Relaxed crystal structures

CsK2Au3Bi2 (R-3m), relaxed in r2SCAN+rVV10:
{"group": "R-3m", "cell": {"a": 6.317, "c": 22.163}, "sites": [["Cs", "3b", 0, 0, 0.5], ["K", "6c", 0, 0, 0.0767], ["Au", "9e", 0.5, 0, 0], ["Bi", "6c", 0, 0, 0.24]]}

CsRb2Au3Bi2 (R-3m), relaxed in r2SCAN+rVV10:
{"group": "R-3m", "cell": {"a": 6.499, "c": 22.253}, "sites": [["Cs", "3b", 0, 0, 0.5], ["Rb", "6c", 0, 0, 0.0781], ["Au", "9e", 0.5, 0, 0], ["Bi", "6c", 0, 0, 0.243]]}

CsAu2Bi (I41/amd), relaxed in r2SCAN+rVV10:
{"group": "I4_1/amd", "origin": 2, "cell": {"a": 5.796, "c": 18.32}, "sites": [["Cs", "4b", 0, 0.25, 0.375], ["Au", "8c", 0, 0, 0], ["Bi", "4a", 0, 0.75, 0.125]]}

Cs2KAu3Bi2 (R3m), relaxed in r2SCAN+rVV10:
{"group": "R3m", "cell": {"a": 6.557, "c": 22.27}, "sites": [["Cs", "3a", 0, 0, 0.5], ["Cs", "3a", 0, 0, 0.0771], ["K", "3a", 0, 0, 0.92], ["Au", "9b", 0.4939, 0.5061, 0.0009], ["Bi", "3a", 0, 0, 0.2416], ["Bi", "3a", 0, 0, 0.7537]]}

CsRb2Au3Bi2 (R3m), relaxed in r2SCAN+rVV10:
{"group": "R3m", "cell": {"a": 6.565, "c": 22.33}, "sites": [["Rb", "3a", 0, 0, 0.5], ["Cs", "3a", 0, 0, 0.0802], ["Rb", "3a", 0, 0, 0.9217], ["Au", "9b", 0.4924, 0.5076, 0.0038], ["Bi", "3a", 0, 0, 0.2437], ["Bi", "3a", 0, 0, 0.7554]]}

CsRb2Au3Bi2 (P63/mmc), relaxed in r2SCAN+rVV10:
{"group": "P6_3/mmc", "cell": {"a": 6.317, "c": 16.156}, "sites": [["Cs", "2d", "1/3", "2/3", 0.75], ["Rb", "4e", 0, 0, 0.1087], ["Au", "6g", 0.5, 0, 0], ["Bi", "4f", "1/3", "2/3", 0.1303]]}
